Relaxed structures from a DFT study of BH2Cl adsorbed on Co(0001)

They can include metastable forms and reference structures, such as a clean host or a free molecule. Learned potentials proposed many of the starting structures, and made any amorphous part.

A slab (BClCo64H2, net moment 103.4 μB), relaxed in rev-vdW-DF2 with the first 32 atoms held:
68
Lattice="9.913 0 0 -4.9565 8.5849 0 0 0 22.5" pbc="T T F"
Co 0 1.431 6
Co 2.478 1.431 6
Co 4.957 1.431 6
Co 7.435 1.431 6
Co -1.239 3.577 6
Co 1.239 3.577 6
Co 3.717 3.577 6
Co 6.196 3.577 6
Co -2.478 5.723 6
Co 0 5.723 6
Co 2.478 5.723 6
Co 4.957 5.723 6
Co -3.717 7.87 6
Co -1.239 7.87 6
Co 1.239 7.87 6
Co 3.717 7.87 6
Co 1.239 0.715 8.001
Co 3.717 0.715 8.001
Co 6.196 0.715 8.001
Co 8.674 0.715 8.001
Co 0 2.862 8.001
Co 2.478 2.862 8.001
Co 4.957 2.862 8.001
Co 7.435 2.862 8.001
Co -1.239 5.008 8.001
Co 1.239 5.008 8.001
Co 3.717 5.008 8.001
Co 6.196 5.008 8.001
Co -2.478 7.154 8.001
Co 0 7.154 8.001
Co 2.478 7.154 8.001
Co 4.957 7.154 8.001
Co 0.009 1.436 10.04
Co 2.484 1.436 10.044
Co 4.965 1.426 10.031
Co 7.444 1.426 10.034
Co -1.222 3.569 10.037
Co 3.716 3.57 10.044
Co 6.205 3.573 10.034
Co -2.471 5.719 10.036
Co 0.015 5.713 10.037
Co 2.478 5.713 10.04
Co 4.964 5.719 10.034
Co -3.709 7.865 10.034
Co -1.23 7.863 10.034
Co 1.248 7.864 10.034
Co 3.726 7.865 10.035
Co 1.249 3.572 10.076
Co 1.242 0.686 11.961
Co 3.735 0.694 11.963
Co 6.204 0.711 11.971
Co 8.671 0.703 11.97
Co -0.034 2.827 12.042
Co 4.984 2.857 11.963
Co 7.431 2.856 11.97
Co -1.258 5.019 11.956
Co 3.745 5.02 11.961
Co 6.201 5.005 11.975
Co 1.252 5.055 12.042
Co -2.473 7.151 11.975
Co 0.003 7.16 11.97
Co 2.488 7.163 11.97
Co 4.962 7.151 11.975
Co 2.524 2.836 12.058
B 1.137 3.636 13.501
H 0.025 3.024 13.746
H 1.112 4.906 13.746
Cl 2.516 2.838 14.462

A slab (BClCo64H2, net moment 103.4 μB), relaxed in rev-vdW-DF2 with the first 32 atoms held:
68
Lattice="9.913 0 0 -4.9565 8.5849 0 0 0 22.5" pbc="T T F"
Co 0 1.431 6
Co 2.478 1.431 6
Co 4.957 1.431 6
Co 7.435 1.431 6
Co -1.239 3.577 6
Co 1.239 3.577 6
Co 3.717 3.577 6
Co 6.196 3.577 6
Co -2.478 5.723 6
Co 0 5.723 6
Co 2.478 5.723 6
Co 4.957 5.723 6
Co -3.717 7.87 6
Co -1.239 7.87 6
Co 1.239 7.87 6
Co 3.717 7.87 6
Co 1.239 0.715 8.001
Co 3.717 0.715 8.001
Co 6.196 0.715 8.001
Co 8.674 0.715 8.001
Co 0 2.862 8.001
Co 2.478 2.862 8.001
Co 4.957 2.862 8.001
Co 7.435 2.862 8.001
Co -1.239 5.008 8.001
Co 1.239 5.008 8.001
Co 3.717 5.008 8.001
Co 6.196 5.008 8.001
Co -2.478 7.154 8.001
Co 0 7.154 8.001
Co 2.478 7.154 8.001
Co 4.957 7.154 8.001
Co 0.004 1.433 10.034
Co 2.482 1.433 10.034
Co 4.967 1.428 10.04
Co 7.432 1.428 10.035
Co -1.236 3.579 10.033
Co 1.243 3.579 10.034
Co 3.72 3.579 10.036
Co 6.198 3.579 10.033
Co -2.474 5.726 10.031
Co 0.007 5.737 10.046
Co 2.481 5.734 10.04
Co 4.959 5.724 10.033
Co -3.714 7.871 10.033
Co -1.224 7.869 10.046
Co 3.713 7.868 10.035
Co 1.241 7.871 10.074
Co 1.241 0.716 11.974
Co 3.698 0.733 11.962
Co 8.7 0.73 11.955
Co 6.192 0.767 12.039
Co 0.002 2.863 11.974
Co 2.481 2.864 11.976
Co 4.954 2.876 11.972
Co 7.439 2.872 11.968
Co -1.247 4.992 11.962
Co 1.244 4.982 11.963
Co 3.728 4.999 11.972
Co 6.197 5.008 11.97
Co 2.521 7.126 12.039
Co -2.496 7.155 11.961
Co 4.968 7.153 11.968
Co -0.037 7.133 12.062
B 1.35 7.934 13.5
H 6.34 0.619 13.739
H 2.466 7.327 13.741
Cl -0.026 7.139 14.465

A slab (BClCo64H2, net moment 103.5 μB), relaxed in rev-vdW-DF2 with the first 32 atoms held:
68
Lattice="9.913 0 0 -4.9565 8.5849 0 0 0 22.5" pbc="T T F"
Co 0 1.431 6
Co 2.478 1.431 6
Co 4.957 1.431 6
Co 7.435 1.431 6
Co -1.239 3.577 6
Co 1.239 3.577 6
Co 3.717 3.577 6
Co 6.196 3.577 6
Co -2.478 5.723 6
Co 0 5.723 6
Co 2.478 5.723 6
Co 4.957 5.723 6
Co -3.717 7.87 6
Co -1.239 7.87 6
Co 1.239 7.87 6
Co 3.717 7.87 6
Co 1.239 0.715 8.001
Co 3.717 0.715 8.001
Co 6.196 0.715 8.001
Co 8.674 0.715 8.001
Co 0 2.862 8.001
Co 2.478 2.862 8.001
Co 4.957 2.862 8.001
Co 7.435 2.862 8.001
Co -1.239 5.008 8.001
Co 1.239 5.008 8.001
Co 3.717 5.008 8.001
Co 6.196 5.008 8.001
Co -2.478 7.154 8.001
Co 0 7.154 8.001
Co 2.478 7.154 8.001
Co 4.957 7.154 8.001
Co 0.008 1.426 10.036
Co 2.485 1.425 10.037
Co 4.963 1.424 10.034
Co 7.44 1.425 10.03
Co -1.23 3.572 10.031
Co 1.25 3.579 10.032
Co 3.724 3.571 10.033
Co 6.204 3.572 10.034
Co -2.47 5.72 10.033
Co 4.963 5.717 10.03
Co -3.709 7.865 10.037
Co -1.224 7.863 10.034
Co 3.718 7.86 10.038
Co 0.015 5.722 10.061
Co 2.478 5.725 10.067
Co 1.249 7.854 10.067
Co 1.246 0.714 11.976
Co 3.717 0.723 11.973
Co 6.195 0.744 11.967
Co 8.687 0.728 11.961
Co 2.491 2.848 11.972
Co 0.001 2.85 11.967
Co 4.963 2.859 11.973
Co 7.438 2.858 11.97
Co -1.267 4.985 11.963
Co 1.242 4.966 12.04
Co 3.748 4.984 11.967
Co 6.2 5.002 11.972
Co 4.98 7.149 11.963
Co -2.483 7.15 11.969
Co -0.03 7.17 12.039
Co 2.508 7.168 12.055
B 1.141 6.373 13.519
H 1.113 5.107 13.758
H 0.025 6.979 13.751
Cl 2.519 7.179 14.472
